CaTc2O8 (P-3m1)

CaTc2O8 was derived from MgMn2O8 (P-3m1; itself a constructed crystal) by replacing Mg by Ca, then replacing Mn by Tc.

How was it computed?
The geometry is from r2SCAN+D3(BJ) (our DFT code, 500 eV cutoff) under symmetry constraints. Values from the hybrid HSE06+D3 (VASP) and rVV10 (our DFT code) follow a separate relaxation.

Computing times, on virtual CPUs of a shared AMD EPYC server
Method | k-points | One run
r2SCAN+D3(BJ) (our DFT code) | 5×5×5 | 26 s on 1 CPU
r2SCAN+D3(BJ) (VASP) | 5×5×5 | not given
rVV10 (our DFT code) | 5×5×5 | 19 s on 1 CPU
r2SCAN+rVV10 (our DFT code) | 5×5×5 | 17 s on 1 CPU
HSE06+D3 (VASP) | 3×3×3 | not given
DD-RSH-CAM (our DFT code) | 3×3×3 | 73 s on 1 CPU
One run is the wall time to compute the 11-atom cell from scratch, at fixed geometry with those k-points, plus any analysis of its bands, orbitals and charges, which differs between methods. One run of DD-RSH-CAM (our DFT code) leaves out the run for its permittivity. Semilocal runs correct the energies, forces and stresses of HSE06+D3 (VASP) for a coarse k-mesh, and a single run's time leaves them out.

HSE06+D3 (VASP): In tests on layered crystals, this functional mostly had a layer's own lattice within 1%, but put the layers 2 to 3% too far apart. The HSE06+D3 k-mesh is coarse, which can put its gap about 0.05 eV off.

Where are the atoms?
The crystal is trigonal (P-3m1). Its primitive cell in POSCAR format:
CaTc2O8
1.0
6.278 0 0
-3.139 5.4369 0
0 0 4.9933
O Ca Tc
8 1 2
Direct
0.3333 0.6667 0.6854
0.6667 0.3333 0.3146
0.1831 0.8169 0.2411
0.8169 0.1831 0.7589
0.1831 0.3662 0.2411
0.8169 0.6338 0.7589
0.6338 0.8169 0.2411
0.3662 0.1831 0.7589
0 0 0
0.3333 0.6667 0.347
0.6667 0.3333 0.653

What is known of its stability?
At 0 K, r2SCAN+D3(BJ) finds no imaginary vibration at the zone centre.

What does the calculation predict?
Property | Method and value
Band gap (eV) | r2SCAN+D3(BJ) gives 3.55, HSE06+D3 gives 4.92, rVV10 gives 3.03
Formation energy (eV/atom) | r2SCAN+D3(BJ) gives −1.956, rVV10 gives −1.978
Volume per atom (Å³) | r2SCAN+D3(BJ) gives 15.49, HSE06+D3 gives 16.83, rVV10 gives 15.87
Bulk modulus (GPa) | rVV10 gives 24

In r2SCAN+D3(BJ) the gap is indirect; the valence edge is mainly O p; the conduction edge is mainly Tc d and O p. The hybrid DD-RSH-CAM in our DFT code disagrees on the band gap, giving 6.65 eV.